Relaxed structures: amorphous Hf56Si44 oxynitride with 35% N

A learned potential made each cell by melting and quenching, and DFT then relaxed it at 0 K.

A cell of the glass, with its volume free (Hf21N22O41Si16), relaxed in r2SCAN+rVV10:
100
Lattice="10.8787 0 0 0 10.8787 0 0 0 10.8787" pbc="T T T"
N 5.893 1.714 0.122
O 2.849 3.303 0.128
Hf 0.816 6.014 0.244
Si 6.877 8.491 0.287
Hf 7.445 0.388 0.438
Hf 6.599 5.623 0.448
Si 1.202 3.073 0.463
O 10.639 7.643 0.481
O 4.586 6.264 0.578
N 3.35 8.792 0.857
O 0.78 1.631 1.007
N 9.522 5.419 1.04
Si 4.415 10.127 1.026
Hf 4.205 2.109 1.119
N 6.068 9.7 1.18
Si 3.597 7.267 1.489
N 7.341 7.362 1.454
N 0.833 4.182 1.71
N 2.234 6.344 1.699
O 6.963 4.274 1.793
O 8.257 1.363 1.967
O 9.72 9.413 1.968
N 3.88 0.339 2.242
Hf 10.374 0.427 2.159
Hf 9.327 7.363 2.184
Si 10.166 4.558 2.356
O 4.678 3.363 2.557
O 4.393 7.636 2.897
O 9.33 3.406 3.048
O 1.203 10.743 3.011
Si 6.118 3.9 3.154
Hf 6.386 8.228 3.219
Si 8.348 2.146 3.432
Hf 1.815 5.11 3.375
Si 2.75 10.814 3.434
N 10.643 5.819 3.525
O 8.119 7.343 3.915
O 6.057 5.314 3.955
O 6.582 9.945 4.026
N 9.43 1.006 4.072
N 6.897 2.691 4.135
O 1.954 3.274 4.056
O 2.909 9.53 4.544
O 3.306 5.764 4.624
O 2.947 0.975 4.701
Hf 3.729 7.719 4.923
Si 2.611 2.497 5.298
Si 10.32 5.788 5.26
N 5.687 7.728 5.258
O 8.9 5.051 5.478
Hf 7.222 6.076 5.473
Si 9.451 0.488 5.639
N 4.111 3.145 5.752
O 10.189 7.306 5.817
O 0.737 5.085 5.991
Hf 6.62 9.587 6.011
O 0.022 10.684 5.959
Hf 5.981 2.534 6.096
O 8.617 9.944 6.064
O 5.913 0.526 6.39
Hf 2.028 10.774 6.36
O 1.609 2.014 6.483
O 6.146 4.595 6.522
Hf 4.176 5.08 6.489
O 8.9 1.548 6.768
O 3.081 6.99 6.761
Hf 10.295 8.894 6.99
N 1.411 8.894 7.233
N 7.421 7.06 7.436
O 3.374 0.249 7.656
N 5.613 9.141 7.802
O 3.06 4.361 8.027
Hf 0.901 4.707 8.037
Si 2.265 7.678 8.051
O 5.781 2.253 8.264
N 9.814 5.272 8.262
O 4.892 6.295 8.308
Si 5.977 7.586 8.305
Si 8.71 6.555 8.446
Hf 5.123 0.149 8.501
O 10.063 10.363 8.498
Hf 8.918 1.103 8.735
O 9.654 7.899 8.738
N 1.659 6.367 9.114
O 3.239 8.45 9.099
O 7.249 0.242 9.162
Si 6.368 2.786 9.729
N 8.094 2.773 9.738
Hf 3.888 5.134 9.715
O 7.975 5.924 9.824
N 0.466 3.809 9.956
Hf 9.316 4.331 10.049
O 6.159 7.669 9.973
N 5.584 4.241 10.093
Hf 10.185 9.372 10.295
Si 2.805 9.508 10.251
O 1.238 9.819 10.288
N 3.974 10.788 10.349
O 8.144 9.271 10.617
O 9.534 0.434 10.828

A cell of the glass, with its volume free (Hf21N22O41Si16), relaxed in r2SCAN+rVV10:
100
Lattice="10.9461 0 0 0 10.9461 0 0 0 10.9461" pbc="T T T"
O 1.382 5.801 0.017
O 4.368 4.638 0.125
N 1.915 0.236 0.222
O 6.685 3.504 0.238
Si 0.583 10.053 0.155
N 1.462 8.669 0.444
O 6.422 6.143 0.461
Hf 8.125 7.234 0.628
N 6.216 1.014 0.68
O 7.521 9.047 0.813
N 1.307 3.313 1.144
O 10.163 10.176 1.053
Hf 4.863 2.615 1.239
O 9.999 6.746 1.168
O 4.687 9.666 1.194
Hf 8.066 2.32 1.394
Hf 10.908 4.835 1.417
Hf 4.463 6.288 1.532
O 9.229 3.881 1.686
Hf 1.837 1.541 1.91
Hf 6.475 10.305 1.877
O 5.219 4.405 2.356
N 8.237 0.525 2.623
Si 9.809 10.73 2.61
N 3.799 1.57 2.684
O 5.568 7.447 2.706
O 3.059 6.154 2.837
O 8.105 7.048 2.762
N 0.431 0.497 2.981
Hf 10.143 7.454 3.164
N 0.394 5.572 3.306
O 1.277 8.017 3.538
N 7.103 2.94 3.579
Si 1.8 6.459 3.738
Si 6.768 7.059 3.713
N 9.788 9.42 3.75
O 5.636 10.662 3.681
Si 5.884 4.188 3.828
Si 4.213 0.605 4.065
O 6.553 5.58 4.337
Hf 0.96 9.949 4.365
N 2.966 10.557 4.645
Hf 6.991 0.916 4.701
Si 8.336 3.191 4.786
O 4.616 3.927 4.769
O 9.131 4.517 4.764
O 9.318 1.862 4.875
O 6.964 8.171 4.855
N 9.866 7.121 5.171
N 5.053 1.379 5.346
O 1.899 5.978 5.311
Hf 10.767 5.358 5.408
Hf 8.707 8.75 5.624
Si 4.333 2.799 5.922
O 2.713 2.568 5.985
N 8.145 10.766 5.994
N 0.151 -0.001 6.062
Si 9.56 0.732 6.102
O 7.411 2.813 6.095
Si 3.129 9.877 6.212
N 1.983 8.572 6.261
O 4.64 9.492 6.641
O 0.144 3.534 6.804
Hf 1.282 1.775 7.026
N 4.36 6.468 7.197
N 4.988 3.443 7.34
Hf 2.277 6.648 7.258
O 7.489 8.053 7.418
O 2.384 10.836 7.388
O 0.204 5.845 7.48
O 9.759 1.473 7.595
Hf 5.482 8.068 7.642
O 9.804 8.839 7.574
Hf 0.852 9.402 7.758
Hf 7.04 3.344 7.989
Si 4.571 4.954 8.004
O 8.838 4.311 8.062
Si 10.46 4.433 8.088
O 2.982 4.938 8.607
Si 8.541 8.533 8.573
O 7.17 1.504 8.867
N 1.786 2.089 8.944
N 6.047 5.04 8.93
N 1.801 7.877 8.893
O 7.995 9.975 9.188
Hf 9.209 0.666 9.301
O 5.354 8.906 9.436
N 4.066 0.166 9.53
O 0.075 4.117 9.55
O 10.899 10.353 9.546
O 8.749 7.44 9.696
Hf 6.028 0.024 9.751
Si 2.757 1.131 9.914
Hf 2.008 3.87 10.165
Si 1.838 7.29 10.515
Si 5.945 4.825 10.554
Hf 3.493 9.414 10.705
O 3.441 2.354 10.842
O 9.242 1.701 10.888
O 3.512 7.27 10.944

A cell of the glass, with its volume free (Hf20N22O41Si17), relaxed in r2SCAN+rVV10:
100
Lattice="11.0264 0 0 0 11.0264 0 0 0 11.0264" pbc="T T T"
N 7.868 4.909 0.007
Hf 0.454 0.803 0.246
O 6.427 7.574 0.36
O 10.357 10.048 0.439
N 4.677 4.647 0.504
Hf 0.462 3.893 0.6
Hf 6.36 3.666 0.665
O 5.913 0.43 0.856
Si 3.13 5.262 0.946
Hf 8.084 6.724 0.947
O 9.885 7.571 0.851
N 2.028 10.614 0.905
N 3.213 6.935 1.079
N 3.772 1.881 1.509
Si 10.262 8.927 1.618
O 0.385 2.175 1.682
O 10.707 5.121 1.895
N 2.286 4.323 2.108
Si 5.166 1.161 2.161
O 0.587 9.053 2.525
O 8.936 9.206 2.545
Si 1.968 10.024 2.456
O 6.087 2.611 2.57
Si 3.518 7.506 2.613
O 7.823 6.256 2.787
O 3.255 9.095 2.848
Hf 2.443 2.384 2.949
O 4.998 7.177 3.126
Hf 1.06 5.464 3.33
O 5.181 0.339 3.517
N 1.981 0.27 3.579
O 8.516 2.95 3.796
O 2.455 6.939 3.773
Si 8.51 9.485 4.074
Si 5.548 3.096 4.214
Hf 6.471 6.484 4.229
N 3.902 2.692 4.301
O 5.921 4.646 4.27
O 10.474 6.28 4.311
O 8.25 11.016 4.331
N 0.594 3.817 4.424
O 7.047 8.761 4.408
Hf 9.54 4.324 4.654
Si 1.345 0.011 5.108
O 10.878 0.717 5.194
N 9.556 8.73 5.169
Hf 8.241 1.665 5.285
Hf 4.342 0.9 5.413
O 1.242 9.365 5.45
O 8.337 6.044 5.511
Si 9.629 7.043 5.474
N 6.27 2.207 5.553
Hf 3.197 8.082 5.566
Si 5.974 9.024 5.666
N 4.515 9.844 5.709
Hf 0.584 2.457 5.932
N 5.442 7.437 5.87
N 2.263 0.975 6.193
N 9.612 3.003 6.249
O 3.113 6.234 6.272
Si 10.846 8.957 6.293
N 10.668 7.3 6.824
O 6.748 9.679 7.007
O 5.719 4.566 7.335
Hf 4.721 6.222 7.379
O 10.749 10.086 7.401
O 8.137 0.852 7.512
O 4.624 1.188 7.465
O 3 8.617 7.471
Hf 6.112 2.797 7.847
O 0.619 2.317 7.932
Hf 4.564 9.514 8.19
Si 7.565 10.477 8.185
Hf 2.538 1.528 8.268
O 1.039 5.45 8.309
Hf 9.634 2.217 8.377
Si 10.875 6.578 8.38
N 3.17 3.45 8.526
N 7.979 3.418 8.618
O 5.469 7.773 8.614
O 9.479 5.848 8.893
O 8.583 9.53 8.944
Si 2.422 4.923 9.012
O 3.585 6.116 9.104
O 6.323 10.846 9.239
O 0.169 7.831 9.347
Hf 10.534 9.692 9.343
O 1.49 10.68 9.467
Si 8.753 4.542 9.626
O 10.093 0.788 9.713
N 3.819 0.692 9.912
N 5.746 2.464 10.113
O 10.121 3.627 10.067
N 3.865 9.142 10.143
Si 5.496 0.785 10.326
O 1.611 2.161 10.399
Hf 4.67 7.354 10.525
Si 2.827 10.399 10.485
Hf 3.554 2.875 10.702
N 2.126 4.718 10.676

A cell of the glass, with its volume free (Hf21N22O41Si16), relaxed in r2SCAN+rVV10:
100
Lattice="10.6902 0 0 0 10.6902 0 0 0 10.6902" pbc="T T T"
N 7.261 10.093 0.04
Hf 2.269 10.458 0.142
O 0.297 3.573 0.282
Hf 2.295 4.343 0.28
O 4.474 5.523 0.316
O 5.051 8.241 0.496
N 7.252 6.436 0.698
Hf 0.656 7.566 0.653
Si 5.813 9.673 0.711
O 0.503 9.675 0.926
Hf 9.161 10.374 0.911
N 9.381 1.73 1.176
Si 5.228 2.935 1.173
Si 5.816 5.719 1.292
O 2.703 7.511 1.335
O 1.445 1.733 1.499
N 9.807 6.18 1.494
Si 0.028 2.6 1.634
N 3.646 3.325 1.62
O 6.289 4.103 1.608
Si 8.357 7.092 1.829
N 2.99 10.175 2.045
O 1.784 5.045 2.073
O 8.529 8.721 2.051
O 5.53 1.711 2.265
O 5.83 9.472 2.414
Hf 4.014 8.278 2.594
Hf 3.102 1.442 2.667
N 5.09 6.278 2.835
O 0.64 7.733 2.822
O 10.514 3.54 3.045
O 10.06 10.584 3.192
Hf 3.549 4.656 3.35
Hf 0.312 5.862 3.304
O 7.74 6.908 3.349
Hf 1.227 9.67 3.396
Hf 6.706 2.653 3.69
O 8.725 1.908 4.003
Hf 7.031 8.75 4.037
N 1.836 0.8 4.15
O 5.383 4.014 4.12
N 8.025 4.305 4.164
Si 9.391 3.393 4.311
O 2.21 5.767 4.327
N 2.886 8.581 4.294
O 3.319 2.777 4.378
Si 9.309 0.453 4.506
Hf 6.515 5.681 4.483
O 8.014 10.225 4.722
O 5.319 8.957 5.02
O 10.459 6.423 5.238
Si 2.759 1.512 5.347
O 6.323 1.713 5.331
O 0.463 9.066 5.375
Si 3.808 9.382 5.535
O 3.871 0.348 5.732
O 10.276 3.354 5.658
O 7.222 7.265 5.708
Hf 1.83 7.212 5.759
N 10.071 0.748 6.01
O 5.099 5.684 6.043
Si 0.185 2.158 6.624
N 1.946 2.146 6.658
Si 10.453 9.869 6.667
Si 6.32 2.11 6.886
N 3.119 8.651 6.875
Hf 9.498 7.032 7.011
O 7.368 3.375 7.059
N 2.177 5.455 7.061
N 9.11 9.036 7.274
O 4.79 2.613 7.399
Hf 4 4.707 7.486
Hf 6.107 6.938 7.514
N 0.832 7.581 7.666
O 0.961 10.207 7.747
N 6.613 0.877 8.011
Si 1.906 8.893 8.029
N 7.928 6.085 8.082
N 0.21 2.411 8.336
Si 7.364 4.443 8.323
Si 1.196 6.016 8.332
Si 1.91 2.297 8.358
O 10.334 5.489 8.411
O 4.225 6.598 8.38
O 6.267 8.655 8.394
O 5.811 4.872 8.517
Hf 7.745 9.96 8.639
O 2.745 3.567 9.04
Hf 4.907 1.213 9.105
O 2.715 1.111 9.229
O 9.342 0.311 9.609
N 8.216 3.881 9.65
N 2.371 8.859 9.66
Hf 9.478 2.346 9.833
N 1.759 6.102 9.99
O 9.809 7.706 10.046
Hf 8.96 5.827 10.122
Hf 3.652 7.248 10.136
O 5.452 2.58 10.321
O 4.604 10.652 10.687

A cell of the glass, with its volume free (Hf21N22O41Si16), relaxed in r2SCAN+rVV10:
100
Lattice="10.7599 0 0 0 10.7599 0 0 0 10.7599" pbc="T T T"
N 3.684 1.063 0.129
N 0.196 1.682 0.093
O 9.518 6.633 0.1
Si 7.103 2.496 0.219
N 0.246 4.481 0.235
Si 7.415 10.336 0.207
O 8.753 0.196 0.906
O 3.258 6.285 1.016
Si 10.067 0.995 1.38
N 2.571 3.775 1.438
Si 3.14 7.907 1.357
O 6.387 9.829 1.396
N 7.428 6.397 1.454
Si 9.135 6.513 1.668
O 7.026 2.417 1.84
O 1.613 8.182 1.834
Hf 3.517 1.956 2.032
O 9.386 7.991 2.316
N 4.505 8.298 2.258
O 0.049 10.718 2.442
N 9.708 2.279 2.507
Hf 0.707 3.813 2.576
O 10.003 5.51 2.649
Si 5.241 9.807 2.639
Hf 3.637 5.038 2.675
Hf 6.434 7.389 2.873
Si 8.112 2.738 2.99
N 4.217 0.266 3.106
Hf 0.218 8.798 3.085
O 1.851 1.872 3.154
N 4.592 3.281 3.218
O 7.892 4.236 3.537
O 5.335 5.936 3.558
N 1.949 5.062 3.76
O 6.357 9.288 3.831
O 7.94 1.716 4.291
Hf 9.936 0.984 4.352
O 1.916 9.071 4.359
Hf 2.742 0.278 4.564
O 10.509 3.81 4.59
N 7.763 6.856 4.571
O 9.304 9.827 4.562
O 0.154 7.362 4.703
Hf 6.564 4.96 4.848
Hf 9.592 5.715 4.812
Si 4.46 3.117 4.861
O 0.87 0.561 5.285
Si 2.408 5.202 5.373
Hf 7.698 8.823 5.412
O 5.982 2.978 5.458
O 3.467 2.044 5.568
Si 1.47 8.004 5.58
N 4.037 4.618 5.651
N 2.574 6.77 5.996
N 8.358 4.21 6.173
O 3.528 10.306 6.193
O 6.804 0.058 6.333
Hf 7.552 1.967 6.334
N 9.581 1.61 6.39
O 1.655 4.149 6.446
O 5.631 8.11 6.415
Hf 10.427 3.536 6.639
O 6.319 5.642 6.777
O 10.308 5.668 6.844
N 0.977 8.943 6.869
Hf 5.165 9.898 7.05
Hf 4.423 6.383 7.097
O 8.319 8.558 7.243
Hf 0.352 0.146 7.251
Hf 3.14 3.087 7.447
Si 7.56 4.86 7.543
O 1.605 1.659 7.721
O 6.865 3.398 8.054
O 3.59 7.96 8.217
O 9.535 10.557 8.437
N 4.687 1.973 8.485
N 4.305 4.725 8.461
O 10.223 3.621 8.71
Hf 1.499 8.331 8.693
Si 8.962 9.077 8.652
N 8.108 5.746 8.82
Si 5.402 3.502 8.918
O 10.216 8.001 8.922
Hf 10.192 5.832 9.101
N 4.964 10 9.106
O 1.398 10.267 9.127
O 1.46 6.332 9.236
O 2.252 3.273 9.333
Si 4.405 8.5 9.567
Si 4.966 0.816 9.77
Hf 1.952 1.308 9.819
O 5.442 7.319 9.886
N 7.853 9.017 9.963
Hf 7.376 6.993 10.25
N 6.624 0.992 10.321
Si 10.199 3.161 10.318
O 5.953 3.566 10.472
Hf 2.22 4.868 10.489
O 8.592 3.007 10.609
O 3.133 8.582 10.594

A cell of the glass, with its volume free (Hf20N22O41Si17), relaxed in r2SCAN+rVV10:
100
Lattice="10.8464 0 0 0 10.8464 0 0 0 10.8464" pbc="T T T"
O 0.526 10.136 0.289
Si 5.805 6.017 0.741
O 2.525 5.025 0.857
O 4.705 0.471 0.961
Hf 1.397 8.362 1.185
N 7.261 6.805 1.26
Si 4.153 9.737 1.332
N 2.15 2.053 1.365
Si 7.039 8.511 1.442
Hf 9.012 5.582 1.539
N 0.116 6.519 1.47
Hf 0.96 0.555 1.841
N 5.466 8.917 2.049
N 4.79 5.923 2.088
Si 3.131 5.78 2.187
N 2.671 10.095 2.203
O 9.784 0.858 2.396
O 9.446 3.668 2.417
Hf 3.753 1.472 2.476
O 7.357 2.07 2.473
N 2.642 7.405 2.616
O 8.206 8.837 2.65
O 4.91 2.989 2.815
Si 8.928 2.172 2.88
N 0.262 8.83 3.104
O 2.331 5.008 3.43
Si 6.377 2.931 3.517
Hf 4.943 7.489 3.515
N 9.276 6.31 3.562
Hf 0.521 6.623 3.585
O 0.998 0.314 3.914
Si 8.306 7.655 3.877
N 7.072 4.387 3.956
O 4.133 0.358 4.072
Hf 9.887 10.227 4.143
Hf 2.107 9.211 4.152
O 2.122 2.525 4.418
N 6.743 7.508 4.535
N 9.081 2.19 4.626
Hf 9.134 4.376 4.605
Si 1.874 4.072 4.714
O 0.346 4.662 4.727
O 4.469 5.968 4.806
N 6.297 1.894 4.939
O 9.055 8.49 5.119
Si 5.027 0.859 5.345
N 1.376 7.481 5.265
O 3.967 8.331 5.317
O 8.07 10.705 5.276
Hf 6.393 5.537 5.494
Si 7.845 1.471 5.585
Hf 1.585 1.004 5.786
O 10.786 10.307 5.937
O 2.588 4.51 6.143
N 2.47 10.103 6.123
O 3.861 1.634 6.241
N 8.402 5.179 6.192
Hf 3.095 6.523 6.238
N 5.518 10.284 6.15
Hf 7.224 9.049 6.252
Si 4.008 9.566 6.508
O 5.264 4.582 6.858
Hf 0.406 8.458 6.962
O 7.849 1.681 7.203
O 7.04 7.074 7.188
O 1.26 2.3 7.262
Si 8.467 6.265 7.435
Hf 3.914 3.134 7.596
O 9.81 7.147 7.625
O 4.434 6.767 7.775
O 2.035 7.529 7.753
O 7.795 9.367 8.103
O 9.961 3.525 8.21
O 4.093 9.433 8.157
O 5.826 2.963 8.413
Si 7.051 1.942 8.637
Si 0.473 2.714 8.629
O 0.391 9.632 8.58
O 7.927 5.273 8.701
Hf 5.663 5.303 8.821
N 3.502 1.774 9.204
O 3.839 4.505 9.156
N 6.491 0.489 9.323
Hf 3.451 7.774 9.291
Si 8.911 4.065 9.356
O 0.228 1.334 9.469
Si 7.654 10.107 9.54
N 1.303 3.761 9.637
Hf 4.477 0.121 9.654
O 8.042 2.737 9.663
Si 10.699 10.628 9.687
O 9.118 10.648 9.934
O 5.078 6.817 10.263
O 1.698 7.291 10.284
Hf 2.924 3.195 10.569
N 9.658 4.897 10.58
Hf 0.764 5.534 10.613
N 3.566 9.274 10.679
O 6.156 4.669 10.754
O 7.23 9.209 10.835
